Relaxed surfaces of Al3Ti7B20 (P6/mmm)

Miller indices refer to the conventional cell with roughly a = 3.0 Å, c = 32.5 Å. A slab's termination, or an adsorbate's site, needn't be the most stable one. Unless it was free, the lattice is the bulk crystal's, which may come from another functional.

A (0001) slab with Al3B4 beyond the crystal's formula (6 Al, 24 B and 7 Ti atoms), relaxed in r2SCAN:
37
Lattice="3.0127 0 0 -1.5063 2.609 0 0 0 53.7109" pbc="T T F"
Al 0 0 7.243
B 1.506 0.87 9.01
B 0 1.739 9.01
Al 0 0 10.609
B 1.506 0.87 12.266
B 0 1.739 12.266
Al 0 0 13.907
B 1.506 0.87 15.512
B 0 1.739 15.512
Ti 0 0 17.193
B 1.506 0.87 18.79
B 0 1.739 18.79
Ti 0 0 20.395
B 1.506 0.87 22.014
B 0 1.739 22.014
Ti 0 0 23.63
B 1.506 0.87 25.243
B 0 1.739 25.243
Ti 0 0 26.855
B 1.506 0.87 28.468
B 0 1.739 28.468
Ti 0 0 30.081
B 1.506 0.87 31.697
B 0 1.739 31.697
Ti 0 0 33.316
B 1.506 0.87 34.921
B 0 1.739 34.921
Ti 0 0 36.518
B 1.506 0.87 38.199
B 0 1.739 38.199
Al 0 0 39.804
B 1.506 0.87 41.445
B 0 1.739 41.445
Al 0 0 43.102
B 1.506 0.87 44.701
B 0 1.739 44.701
Al 0 0 46.468

A (0001) slab with Al beyond the crystal's formula (4 Al, 20 B and 7 Ti atoms), relaxed in r2SCAN:
31
Lattice="3.0127 0 0 -1.5063 2.609 0 0 0 47.1476" pbc="T T F"
Al 0 0 7.219
B 1.506 0.87 8.985
B 0 1.739 8.985
Al 0 0 10.603
B 1.506 0.87 12.232
B 0 1.739 12.232
Ti 0 0 13.912
B 1.506 0.87 15.508
B 0 1.739 15.508
Ti 0 0 17.112
B 1.506 0.87 18.732
B 0 1.739 18.732
Ti 0 0 20.348
B 1.506 0.87 21.961
B 0 1.739 21.961
Ti 0 0 23.574
B 1.506 0.87 25.187
B 0 1.739 25.187
Ti 0 0 26.799
B 1.506 0.87 28.415
B 0 1.739 28.415
Ti 0 0 30.035
B 1.506 0.87 31.64
B 0 1.739 31.64
Ti 0 0 33.236
B 1.506 0.87 34.915
B 0 1.739 34.915
Al 0 0 36.544
B 1.506 0.87 38.162
B 0 1.739 38.162
Al 0 0 39.928

A (0001) slab with Al4B8 beyond the crystal's formula (10 Al, 48 B and 14 Ti atoms), relaxed in r2SCAN:
72
Lattice="3.0127 0 0 0 5.2181 0 0 0 53.7109" pbc="T T F"
Al 0 0 7.466
B 0 1.738 9.003
B 0 3.48 9.003
B 1.506 0.875 9.07
B 1.506 4.343 9.07
Al 1.506 2.609 10.512
Al 0 0 10.605
B 1.506 0.873 12.266
B 0 1.742 12.255
B 0 3.476 12.255
B 1.506 4.345 12.266
Al 0 0 13.902
Al 1.506 2.609 13.888
B 1.506 0.869 15.506
B 0 1.74 15.5
B 0 3.478 15.5
B 1.506 4.349 15.506
Ti 0 0 17.186
Ti 1.506 2.609 17.186
B 1.506 0.87 18.785
B 0 1.739 18.784
B 0 3.479 18.784
B 1.506 4.349 18.785
Ti 0 0 20.391
Ti 1.506 2.609 20.39
B 1.506 0.87 22.011
B 0 1.739 22.011
B 0 3.479 22.011
B 1.506 4.348 22.011
Ti 0 0 23.627
Ti 1.506 2.609 23.627
B 1.506 0.87 25.241
B 0 1.739 25.241
B 0 3.479 25.241
B 1.506 4.348 25.241
Ti 0 0 26.855
Ti 1.506 2.609 26.855
B 1.506 0.87 28.47
B 0 1.739 28.47
B 0 3.479 28.47
B 1.506 4.348 28.47
Ti 0 0 30.084
Ti 1.506 2.609 30.084
B 1.506 0.87 31.7
B 0 1.739 31.7
B 0 3.479 31.7
B 1.506 4.348 31.7
Ti 0 0 33.32
Ti 1.506 2.609 33.321
B 1.506 0.87 34.926
B 0 1.739 34.927
B 0 3.479 34.927
B 1.506 4.349 34.926
Ti 0 0 36.525
Ti 1.506 2.609 36.525
B 1.506 0.869 38.205
B 0 1.74 38.211
B 0 3.478 38.211
B 1.506 4.349 38.205
Al 0 0 39.809
Al 1.506 2.609 39.823
B 1.506 0.873 41.445
B 1.506 4.345 41.445
B 0 1.742 41.456
B 0 3.476 41.456
Al 0 0 43.106
Al 1.506 2.609 43.199
B 1.506 0.875 44.641
B 1.506 4.343 44.641
B 0 1.738 44.708
B 0 3.48 44.708
Al 0 0 46.245

A (0001) slab (6 Al, 40 B and 14 Ti atoms), relaxed in r2SCAN:
60
Lattice="3.0127 0 0 0 5.2181 0 0 0 47.1476" pbc="T T F"
Al 0 0 7.485
B 1.506 0.879 9.048
B 0 1.737 8.998
B 0 3.481 8.998
B 1.506 4.339 9.048
Al 1.506 2.609 10.521
Al 0 0 10.609
B 1.506 0.874 12.242
B 0 1.745 12.235
B 0 3.473 12.235
B 1.506 4.344 12.242
Ti 0 0 13.903
Ti 1.506 2.609 13.916
B 1.506 0.869 15.506
B 0 1.739 15.506
B 0 3.479 15.506
B 1.506 4.349 15.506
Ti 0 0 17.112
Ti 1.506 2.609 17.112
B 1.506 0.87 18.732
B 0 1.739 18.732
B 0 3.479 18.732
B 1.506 4.348 18.732
Ti 0 0 20.348
Ti 1.506 2.609 20.348
B 1.506 0.87 21.96
B 0 1.739 21.96
B 0 3.479 21.96
B 1.506 4.348 21.96
Ti 0 0 23.574
Ti 1.506 2.609 23.574
B 1.506 0.87 25.187
B 0 1.739 25.187
B 0 3.479 25.187
B 1.506 4.348 25.187
Ti 0 0 26.799
Ti 1.506 2.609 26.8
B 1.506 0.87 28.416
B 0 1.739 28.415
B 0 3.479 28.415
B 1.506 4.348 28.416
Ti 0 0 30.035
Ti 1.506 2.609 30.035
B 1.506 0.87 31.642
B 0 1.74 31.641
B 0 3.478 31.641
B 1.506 4.348 31.642
Ti 0 0 33.231
Ti 1.506 2.609 33.244
B 1.506 0.864 34.913
B 0 1.735 34.906
B 0 3.483 34.906
B 1.506 4.354 34.913
Al 1.506 2.609 36.538
Al 0 0 36.627
B 1.506 0.872 38.15
B 0 1.73 38.099
B 0 3.488 38.099
B 1.506 4.346 38.15
Al 1.506 2.609 39.662

A (0001) slab with AlB4 beyond the crystal's formula (4 Al, 24 B and 7 Ti atoms), relaxed in r2SCAN:
35
Lattice="3.0127 0 0 -1.5063 2.609 0 0 0 50.4085" pbc="T T F"
B 1.506 0.87 7.423
B 0 1.739 7.423
Al 0 0 8.86
B 1.506 0.87 10.631
B 0 1.739 10.631
Al 0 0 12.226
B 1.506 0.87 13.865
B 0 1.739 13.865
Ti 0 0 15.538
B 1.506 0.87 17.137
B 0 1.739 17.137
Ti 0 0 18.742
B 1.506 0.87 20.361
B 0 1.739 20.361
Ti 0 0 21.977
B 1.506 0.87 23.591
B 0 1.739 23.591
Ti 0 0 25.204
B 1.506 0.87 26.818
B 0 1.739 26.818
Ti 0 0 28.431
B 1.506 0.87 30.047
B 0 1.739 30.047
Ti 0 0 31.666
B 1.506 0.87 33.272
B 0 1.739 33.272
Ti 0 0 34.871
B 1.506 0.87 36.543
B 0 1.739 36.543
Al 0 0 38.182
B 1.506 0.87 39.777
B 0 1.739 39.777
Al 0 0 41.549
B 1.506 0.87 42.985
B 0 1.739 42.985

A (0001) slab with Al3B8 beyond the crystal's formula (6 Al, 28 B and 7 Ti atoms), relaxed in r2SCAN:
41
Lattice="3.0127 0 0 -1.5063 2.609 0 0 0 56.9018" pbc="T T F"
B 1.506 0.87 7.394
B 0 1.739 7.394
Al 0 0 8.825
B 1.506 0.87 10.612
B 0 1.739 10.612
Al 0 0 12.195
B 1.506 0.87 13.861
B 0 1.739 13.861
Al 0 0 15.504
B 1.506 0.87 17.107
B 0 1.739 17.107
Ti 0 0 18.79
B 1.506 0.87 20.387
B 0 1.739 20.387
Ti 0 0 21.991
B 1.506 0.87 23.61
B 0 1.739 23.61
Ti 0 0 25.226
B 1.506 0.87 26.838
B 0 1.739 26.838
Ti 0 0 28.451
B 1.506 0.87 30.063
B 0 1.739 30.063
Ti 0 0 31.676
B 1.506 0.87 33.292
B 0 1.739 33.292
Ti 0 0 34.91
B 1.506 0.87 36.515
B 0 1.739 36.515
Ti 0 0 38.112
B 1.506 0.87 39.795
B 0 1.739 39.795
Al 0 0 41.398
B 1.506 0.87 43.04
B 0 1.739 43.04
Al 0 0 44.707
B 1.506 0.87 46.29
B 0 1.739 46.29
Al 0 0 48.077
B 1.506 0.87 49.508
B 0 1.739 49.508
